Relaxed surfaces of La9As5O5 (P4/n)

Miller indices refer to the conventional cell with roughly a = 10.4 Å, c = 9.3 Å. A slab's termination, or an adsorbate's site, needn't be the most stable one. Unless it was free, the lattice is the bulk crystal's, which may come from another functional.

A (001) slab with H added as an adsorbate (As10HLa18O10), relaxed in RPBE with the first 23 atoms held:
39
Lattice="10.2566 0 0 0 10.2566 0 0 0 22.1777" pbc="T T F"
La 8.789 0.478 6.654
La 6.596 4.651 6.654
La 0.478 6.596 6.654
La 4.651 8.789 6.654
As 7.692 7.692 6.77
La 2.564 2.564 6.862
As 5.63 1.565 7.116
As 9.755 3.564 7.116
As 3.564 5.63 7.116
As 1.565 9.755 7.116
O 8.895 0.296 8.874
O 6.49 4.832 8.874
O 0.296 6.49 8.874
O 4.832 8.895 8.874
O 2.564 2.564 9.151
La 8.523 5.34 9.826
La 5.34 6.862 9.826
La 10.045 8.523 9.826
La 6.862 10.045 9.826
La 3.394 0.211 9.852
La 0.211 1.734 9.852
La 4.917 3.394 9.852
La 1.734 4.917 9.852
O 7.692 7.692 10.489
O 5.479 1.39 10.806
O 9.906 3.738 10.806
O 3.725 5.47 10.788
O 1.404 9.915 10.788
As 8.766 0.386 12.388
As 6.619 4.742 12.388
As 0.477 6.677 12.549
As 4.651 8.708 12.549
La 7.692 7.692 12.786
As 2.564 2.564 12.857
La 3.603 5.602 13.013
La 1.526 9.783 13.013
La 5.849 1.609 13.068
La 9.536 3.519 13.068
H 7.692 2.564 14.276
